Relaxed structures: amorphous Al27Hf26W24Nb23 oxide

A learned potential made each cell by melting and quenching, and DFT then relaxed it at 0 K.

A cell of the glass, with its volume free (Al9Hf8Nb7O68W7), relaxed in r2SCAN+rVV10:
99
Lattice="11.1956 0 0 0 11.1956 0 0 0 11.1956" pbc="T T T"
O 0.08 0.757 0.215
O 0.422 5.493 0.152
O 4.325 10.751 0.308
Al 2.05 4.906 0.494
W 11.007 7.249 0.911
O 6.317 7.733 0.86
Nb 5.062 9.167 1.095
Hf 8.685 4.435 1.273
O 9.527 6.373 1.322
Al 5.804 2.646 1.386
O 3.658 8.21 1.723
O 6.795 3.99 1.806
O 1.415 7.087 1.765
O 6.579 1.193 1.956
O 10.728 8.793 1.957
O 4.162 2.494 2.079
O 2.508 4.802 2.186
O 9.57 3.18 2.504
O 4.903 5.979 2.559
O 5.736 9.982 2.638
Nb 3.115 6.533 2.652
O 1.242 2.444 2.946
O 8.392 10.606 3.106
W 6.884 0.129 3.407
W 2.974 2.455 3.405
O 8.257 5.535 3.361
O 1.928 9.295 3.547
Al 10.848 2.921 3.602
Nb 6.349 5.268 3.572
W 0.227 9.284 3.671
O 10.918 11.024 3.748
O 3.323 0.929 4.272
O 5.933 3.687 4.305
O 10.908 4.599 4.292
O 2.598 6.516 4.405
O 10.963 7.558 4.357
O 7.183 1.541 4.586
O 3.304 3.696 4.609
Al 9.262 5.131 4.724
O 10.803 1.984 5.125
O 6.098 6.325 5.056
O 6.164 10.451 5.109
Hf 0.968 5.882 5.399
Al 10.369 0.166 5.473
O 8.492 8.403 5.678
O 11.033 9.613 5.668
O 8.279 4.167 5.861
O 8.699 11.02 5.942
Nb 6.789 2.793 6.05
O 9.877 6.132 6.101
Al 10.226 7.97 6.097
Hf 3.624 0.387 6.332
O 4.946 2.001 6.327
W 7.264 9.548 6.326
O 1.527 4.239 6.406
O 2.307 10.179 6.562
Hf 3.65 3.695 6.721
O 0.916 7.351 6.657
O 5.676 4.234 6.845
O 2.401 1.877 6.87
Hf 0.395 2.559 6.933
O 6.04 8.346 6.878
Hf 5.789 6.285 7.09
O 3.678 5.796 7.153
O 10.604 0.738 7.259
O 7.709 1.908 7.363
Al 9.047 5.173 7.431
Al 8.741 0.474 7.69
O 10.196 3.797 7.72
Hf 1.174 9.071 7.688
O 10.265 8.558 7.838
O 4.724 10.718 7.816
O 7.545 5.965 7.857
O 7.581 10.262 7.948
O 3.644 3.709 8.736
O 2.499 8.03 8.831
O 9.9 5.926 8.922
O 1.503 5.303 8.976
Nb 3.065 6.272 9.024
O 0.557 2.345 9.089
O 5.194 6.54 9.119
Al 9.695 7.644 9.187
O 0.809 10.438 9.192
O 9.301 0.527 9.439
O 3.442 0.867 9.582
Hf 10.934 4.346 9.64
W 4.981 10.779 9.641
W 11.07 0.694 9.719
O 6.353 0.563 9.847
O 8.123 8.027 9.782
O 5.439 9.056 10.144
Nb 3.573 2.608 10.193
Nb 6.702 6.988 10.322
O 10.891 8 10.488
O 9.596 3.685 10.884
O 7.454 5.498 10.93
O 3.259 5.904 10.908
O 5.211 2.846 10.96
O 2.099 3.255 11.128

A cell of the glass, with its volume free (Al7Hf8Nb7O68W8), relaxed in r2SCAN+rVV10:
98
Lattice="11.2903 0 0 0 11.2903 0 0 0 11.2903" pbc="T T T"
O 9.869 8.412 0.201
O 1.89 0.276 0.25
O 7.641 10.088 0.296
W 5.018 5.987 0.573
O 3.315 6.391 0.618
W 3.629 0.45 0.719
O 11.205 2.415 0.669
O 1.15 8.123 0.78
O 5.07 10.651 0.835
O 10.403 10.908 1.148
Hf 6.193 9.041 1.199
O 10.908 5.749 1.292
O 6.259 1.835 1.534
O 8.891 3.52 1.498
O 4.543 8.159 2.029
O 2.894 10.145 2.001
O 5.544 5.58 2.225
Hf 2.575 8.106 2.177
O 2.104 3.613 2.31
O 3.52 1.155 2.474
O 6.788 8.265 2.902
W 10.116 10.934 2.898
Al 10.532 5.781 2.994
O 8.444 10.249 2.999
Nb 5.99 1.83 3.234
Al 9.036 2.986 3.183
O 9.791 1.379 3.253
O 9.093 6.715 3.263
O 3.182 6.57 3.405
O 0.611 11.087 3.447
Nb 2.456 11.028 3.67
O 5.776 0.016 3.807
W 2.787 3.093 3.797
O 4.62 3.144 3.841
Hf 5.211 7.064 3.795
O 7.498 2.665 3.901
O 9.761 4.418 3.932
O 2.066 9.003 3.996
O 0.503 6.443 4.072
Hf 8.373 8.461 4.157
O 10.339 9.237 4.162
O 2.061 1.586 4.473
Al 2.179 6.056 4.722
O 6.997 6.481 4.701
Al 8.623 5.645 4.758
O 2.278 4.336 5.003
O 4.668 8.573 5.042
O 3.452 10.725 5.254
O 4.672 5.876 5.497
Hf 0.087 7.946 5.526
O 7.302 9.296 5.579
Hf 5.691 10.373 5.552
O 9.355 7.105 5.688
Al 2.952 8.896 5.694
O 2.093 7.322 5.897
O 7.817 4.595 6.035
O 6.912 0.719 6.203
O 1.061 9.627 6.305
Nb 6.248 5.675 6.462
O 10.858 0.588 6.943
O 10.025 9.09 7.244
O 11.275 6.781 7.269
O 7.097 6.985 7.421
O 3.431 9.268 7.422
O 2.862 1.189 7.625
O 5.245 11.034 7.62
W 11.289 10.392 7.653
O 8.289 2.167 7.817
O 1.06 4.038 7.761
Hf 9.109 7.295 7.832
O 9.438 5.147 7.942
W 6.887 0.869 8.011
O 6.183 4.435 7.983
Nb 7.999 3.947 8.242
W 3.391 10.874 8.274
Al 2.067 2.69 8.386
Nb 0.18 5.416 8.596
O 1.532 10.485 8.725
O 7.809 10.969 8.885
O 3.438 3.485 8.98
O 5.92 1.962 9.122
O 8.191 8.443 9.26
O 0.908 1.836 9.357
O 10.471 10.548 9.518
O 10.153 6.867 9.57
Al 4.751 3.077 9.939
O 1.224 6.236 9.945
O 3.818 10.87 9.982
O 8.154 3.885 10.074
O 10.693 4.304 10.135
O 9.407 1.581 10.446
Nb 8.933 9.616 10.39
Hf 0.133 0.788 10.707
O 5.286 4.524 10.852
O 4.108 1.965 11.215
W 9.727 3.181 11.199
Nb 11.217 6.995 11.231
O 6.039 7.4 11.268

A cell of the glass, with its volume free (Al9Hf8Nb7O68W7), relaxed in r2SCAN+rVV10:
99
Lattice="11.1159 0 0 0 11.1159 0 0 0 11.1159" pbc="T T T"
O 4.254 3.949 0.056
W 0.452 3.921 0.231
Al 6.658 7.603 0.328
O 9.847 8.377 0.271
Hf 7.74 1.718 0.4
Al 8.497 5.007 0.494
Hf 3.74 5.893 0.488
O 10.986 2.352 0.644
O 10.282 5.075 0.725
O 1.303 10.973 0.723
O 5.927 1.121 1.033
O 8.056 6.642 1.116
O 1.912 4.299 1.269
O 8.142 3.539 1.416
O 2.58 6.974 1.577
O 5.983 8.352 1.812
W 9.501 7.787 1.949
O 3.621 10.643 1.988
Nb 4.626 0.97 2.368
O 8.357 1.141 2.377
O 2.883 1.92 2.39
O 11.09 7.217 2.399
O 5.076 5.938 2.51
O 9.179 9.444 2.553
Nb 1.626 11.092 2.72
Al 2.192 3.461 2.843
Al 1.827 7.672 2.938
O 1.285 9.342 2.983
O 10.999 0.549 3.066
O 5.656 2.942 3.179
Al 9.368 11.08 3.201
W 5.23 7.705 3.346
Hf 7.781 2.826 3.476
O 8.671 7.044 3.604
O 3.584 8.252 3.585
O 3.421 4.355 3.692
O 0.835 3.528 3.846
O 7.16 4.796 3.802
O 5.376 0.339 3.951
W 5.175 4.566 4.021
O 2.311 0.372 4.443
O 9.335 3.849 4.416
O 1.446 6.902 4.526
O 6.157 8.767 4.461
Nb 8.664 5.645 4.839
O 5.386 6.411 4.849
O 9.022 10.703 4.9
O 7.59 1.874 5.14
Hf 11.111 3.675 5.57
O 10.462 5.812 5.562
Hf 5.499 10.356 5.594
O 5.249 4.175 5.76
W 0.495 7.504 5.944
O 9.915 8.336 5.995
O 1.344 9.066 5.991
Hf 1.72 0.032 6.241
O 0.663 1.921 6.287
O 7.632 5.663 6.368
O 3.75 10.179 6.494
O 7.248 9.733 6.624
W 9.183 10.047 6.585
Al 7.258 1.565 6.801
O 5.713 0.746 6.918
O 1.373 4.368 6.941
O 10.862 10.613 6.907
Nb 5.725 5.989 6.977
O 3.765 6.346 7.085
O 9.771 3.744 7.366
O 2.773 1.23 7.455
O 0.997 6.878 7.546
O 8.656 0.671 7.571
O 6.313 7.514 7.71
O 7.044 2.974 7.792
Hf 1.538 2.651 8.113
Nb 2.478 5.585 8.142
Hf 4.289 0.018 8.344
O 8.842 9.245 8.384
O 3.259 3.853 8.52
O 5.661 4.96 8.495
Al 6.999 8.951 8.485
Nb 8.495 3.761 8.664
O 0.131 1.346 8.844
O 5.586 9.862 8.873
Al 9.571 0.771 9.153
O 2.427 10.338 9.216
O 4.746 1.627 9.427
Nb 5.086 3.408 9.635
O 0.709 4.103 9.577
O 9.098 2.39 9.826
O 10.633 10.444 9.835
O 8.446 5.203 9.857
O 2.682 6.156 9.878
W 1.218 0.213 10.099
O 2.101 1.794 10.1
Al 9.064 9.464 10.198
O 7.463 8.577 10.26
O 6.775 3.154 10.403
O 8.419 0.072 10.476
O 5.366 6.64 10.901

A cell of the glass, with its volume free (Al9Hf8Nb7O71W8), relaxed in r2SCAN+rVV10:
103
Lattice="11.2993 0 0 0 11.2993 0 0 0 11.2993" pbc="T T T"
O 9.07 0.069 0.391
O 7.095 6.041 0.367
Hf 8.415 4.325 0.488
O 5.893 1.577 0.621
O 1.403 5.473 0.797
O 2.309 2.835 0.905
O 4.414 4.929 0.878
O 8.914 8.387 0.854
O 3.035 8.431 1.002
O 4.874 10.339 1.15
O 8.976 2.629 1.341
O 0.342 8.945 1.301
O 2.255 11.097 1.411
O 11.156 1.284 1.479
W 1.595 1.418 1.812
O 6.774 3.82 1.806
Al 3.358 3.913 1.822
Nb 7.712 7.289 1.758
O 9.009 5.559 1.858
O 6.264 8.404 1.889
Al 4.492 8.679 2.037
Al 10.044 8.905 2.08
Al 1.91 9.483 2.144
Nb 9.266 1.002 2.206
W 6.184 2.411 2.645
O 4.384 2.624 2.583
O 7.327 0.941 2.673
O 4.503 6.931 2.808
O 9.699 10.431 2.858
O 11.132 5.011 3.04
O 2.612 4.828 3.101
O 9.317 7.727 3.187
O 3.393 9.327 3.296
O 7.142 6.238 3.438
O 1.804 1.77 3.476
O 0.939 10.01 3.648
O 9.992 1.429 3.915
Hf 9.323 5.806 3.904
O 1.588 7.34 3.886
W 1.223 5.582 3.975
O 6.515 2.85 4.352
W 5.269 6.757 4.389
O 9.039 3.93 4.735
Hf 10.516 10.514 4.804
O 6.291 8.182 4.953
Hf 2.278 9.062 5.006
O 5.396 5.096 5.062
O 10.815 6.386 5.159
O 8.88 9.398 5.223
O 1.415 4.52 5.427
O 3.795 7.293 5.359
O 2.7 11.062 5.457
Hf 7.247 4.275 5.677
Hf 10.031 2.339 5.837
O 8.072 6.206 5.816
O 0.844 1.822 5.907
O 0.285 9.041 5.853
Nb 7.883 8.184 6.101
O 3.988 2.12 6.223
O 9.981 0.451 6.265
W 2.428 1.204 6.471
Al 11.054 7.491 6.531
O 8.215 2.805 6.918
O 2.651 8.79 7.028
O 10.822 3.754 7.191
O 3.267 5.221 7.158
O 0.999 6.494 7.34
O 6.214 4.218 7.419
Nb 1.172 4.497 7.378
O 9.567 7.923 7.444
O 6.971 9.101 7.38
Nb 3.228 7.138 7.648
Hf 4.265 3.581 7.749
O 2.277 2.953 7.814
O 2.327 0.289 8.026
O 5.038 7.382 7.967
O 8.752 10.592 8.531
Nb 7.202 2.877 8.646
O 5.596 2.059 8.681
Al 9.089 8.851 8.901
Hf 6.042 8.72 9.16
O 1.289 4.707 9.367
O 2.697 7.103 9.436
O 4.485 4.566 9.501
Al 2.77 10.748 9.47
O 8.463 1.802 9.579
O 7.759 8.008 9.647
O 11.091 0.831 9.682
O 4.161 9.623 9.662
W 9.495 0.228 9.914
O 7.094 4.175 10.085
O 10.234 9.581 10.05
O 6.449 10.668 10.066
O 1.772 9.528 10.219
O 11.297 7.224 10.322
O 3.619 0.708 10.411
O 4.997 7.385 10.628
Al 3.265 8.322 10.568
W 0.417 5.519 10.687
O 10.167 4.593 10.794
Nb 5.388 5.525 10.785
Al 0.291 8.896 10.834
W 5.205 0.142 11.121

A cell of the glass, with its volume free (Al8Hf8Nb8O69W7), relaxed in r2SCAN+rVV10:
100
Lattice="11.5332 0 0 0 11.5332 0 0 0 11.5332" pbc="T T T"
W 4.306 6.166 0.072
Hf 11.142 0.49 0.2
O 5.871 7.017 0.277
O 10.637 7.965 0.373
Al 0.434 9.25 0.393
O 3.108 7.293 0.714
O 3.68 2.32 0.88
O 7.921 2.819 0.972
Nb 8.49 4.782 1.075
O 10.221 5.156 1.11
O 6.9 9.507 1.063
O 4.366 4.884 1.311
O 0.321 10.649 1.511
O 9.891 1.177 1.624
O 8.053 6.571 1.649
O 5.81 0.633 1.812
Nb 8.083 0.924 1.837
O 1.092 8.231 1.859
Nb 6.367 8.054 2
Hf 10.957 6.914 2.124
O 0.812 5.264 2.153
W 4.502 1.692 2.318
Al 2.876 8.132 2.446
O 4.658 8.518 2.398
O 8.459 10.692 2.627
Al 0.619 9.777 2.989
O 6.103 6.246 3.102
O 10.563 8.917 3.136
O 3.283 0.76 3.232
O 5.216 3.071 3.207
O 8.194 4.403 3.154
O 3.09 6.546 3.415
O 2.374 9.584 3.449
O 7.64 1.662 3.455
Hf 4.591 5.046 3.468
Al 7.894 6.208 3.581
O 7.586 8.278 3.629
O 9.702 6.442 3.73
O 2.791 4.054 3.848
W 1.529 5.354 3.765
Nb 9.033 9.577 3.969
O 0.654 7.038 4.068
O 0.555 11.215 4.099
Al 8.414 3.005 4.244
Al 2.35 11.169 4.253
O 10.024 2.333 4.546
O 0.414 4.726 5.054
O 9.43 10.939 5.119
Nb 10.897 0.916 5.383
O 5.048 5.115 5.416
O 7.49 6.054 5.357
Hf 10.71 6.325 5.512
O 7.436 3.393 5.727
O 9.924 8.325 5.742
O 3.033 11.42 5.792
O 1.002 1.529 5.877
W 6.62 4.859 6.366
O 0.154 10.481 6.591
O 9.702 5.294 6.769
O 0.422 7.336 6.926
O 10.149 1.257 7.097
O 2.564 3.184 7.127
W 10.872 9.069 7.173
Nb 2.473 0.898 7.254
O 5.051 4.192 7.73
O 4.203 1.394 7.802
O 2.426 5.745 7.786
O 7.254 5.402 7.956
O 9.534 9.61 8.188
W 3.37 4.193 8.297
O 2.377 10.92 8.327
O 0.915 1.536 8.52
W 1.551 7.201 8.632
Nb 10.721 2.184 8.674
O 8.685 2.953 8.659
Hf 9.212 4.991 8.667
O 11.034 4.004 8.826
O 2.96 8.257 8.854
O 0.202 8.62 8.888
Al 5.135 1.139 9.24
O 6.267 11.322 9.187
O 9.71 6.772 9.362
O 3.03 3.209 9.79
O 4.02 5.614 9.94
Hf 3.242 10.093 9.92
O 6.039 2.407 9.972
O 1.181 6.474 10.13
Hf 9.81 8.569 10.083
O 7.885 9.017 10.164
O 9.974 1.518 10.334
O 3.819 0.55 10.355
Hf 7.897 2.414 10.428
O 8.254 4.534 10.715
O 5.001 9.508 10.704
Nb 6.693 10.291 10.688
O 10.819 10.256 10.787
Al 2.791 1.877 10.925
O 1.943 9.605 11.159
O 7.643 0.406 11.439
O 1.213 1.486 11.43

A cell of the glass, with its volume free (Al9Hf8Nb7O71W8), relaxed in r2SCAN+rVV10:
103
Lattice="11.0567 0 0 0 11.0567 0 0 0 11.0567" pbc="T T T"
Al 0.773 0.087 0.076
Nb 5.37 5.877 0.146
O 7.128 2.219 0.153
W 10.615 3.205 0.202
O 0.527 7.185 0.5
O 3.495 2.794 0.593
Al 8.025 7.24 0.661
Hf 2.331 4.313 0.803
O 7.64 8.955 0.816
O 10.46 4.821 0.991
W 3.728 10.46 1.033
O 5.134 9.374 1.055
O 9.556 2.082 1.253
O 0.909 2.906 1.623
O 4.105 5.343 1.583
O 5.455 2.242 1.703
O 6.477 6.813 1.677
O 0.871 0.307 1.799
O 2.587 9.304 1.838
O 9.238 6.783 1.877
Nb 7.431 2.403 2.021
O 7.269 4.225 2.122
W 11.008 6.664 2.135
O 7.021 0.13 2.348
O 1.643 5.594 2.339
W 6.75 9.454 2.331
O 3.849 0.541 2.392
O 0.151 8.404 2.661
Al 6.755 5.684 3.033
Hf 10.854 1.653 3.059
Al 4.707 1.931 3.318
Hf 1.306 10.025 3.344
O 8.041 8.813 3.431
O 8.881 2.112 3.638
Hf 3.49 5.44 3.568
O 5.42 9.016 3.586
O 10.308 10.799 3.598
O 6.401 2.318 3.837
O 3.799 3.456 3.835
O 5.318 5.846 3.986
O 8.189 5.82 4.003
O 10.914 6.328 4.081
O 1.333 0.783 4.402
O 0.249 3.138 4.421
O 2.946 7.337 4.382
Hf 9.58 9.269 4.62
Al 4.157 8.637 4.711
O 2.971 9.928 4.682
O 4.269 1.327 5
Al 7.737 2.345 4.965
O 0.574 8.862 5.057
O 2.04 5.058 5.21
Nb 1.199 7.012 5.267
Al 3.984 3.019 5.584
Nb 8.58 5.787 5.766
O 9.15 7.637 5.808
Hf 2.658 0.492 5.871
W 0.713 3.761 6.024
O 7.966 3.753 5.959
O 8.713 10.052 6.141
O 7.215 1.215 6.22
O 2.425 2.57 6.268
O 10.434 4.954 6.266
O 6.852 5.958 6.362
O 4.611 8.491 6.399
O 5.114 3.619 6.664
Al 6.597 4.326 7.014
O 1.192 6.918 7.033
O 0.106 2.464 7.146
O 4.689 0.232 7.482
Hf 8.418 8.657 7.532
W 6.42 0.695 7.729
O 1.696 4.349 7.819
O 2.091 0.385 7.874
O 8.841 6.537 7.879
O 3.644 6.558 8.019
W 4.735 7.997 8.162
O 6.548 7.969 8.155
O 10.179 8.864 8.408
O 7.364 10.402 8.403
O 7.441 4.48 8.544
Hf 1.6 2.345 8.663
Nb 1.81 5.957 8.84
O 6.28 1.993 8.896
O 3.971 9.403 8.935
Al 3.508 0.155 9.077
O 3.485 2.017 9.222
O 11.011 6.086 9.293
O 1.584 7.99 9.31
Nb 8.75 5.456 9.368
O 9.615 3.705 9.802
W 10.949 8.137 9.909
O 5.021 7.246 10.106
O 0.329 1.507 10.199
O 1.184 3.761 10.241
O 5.3 4.246 10.326
O 9.204 7.363 10.344
O 2.829 5.66 10.378
O 4.757 0.387 10.619
O 2.45 10.775 10.64
O 7.384 5.862 10.722
Nb 5.152 2.338 10.778
O 10.913 9.684 10.843
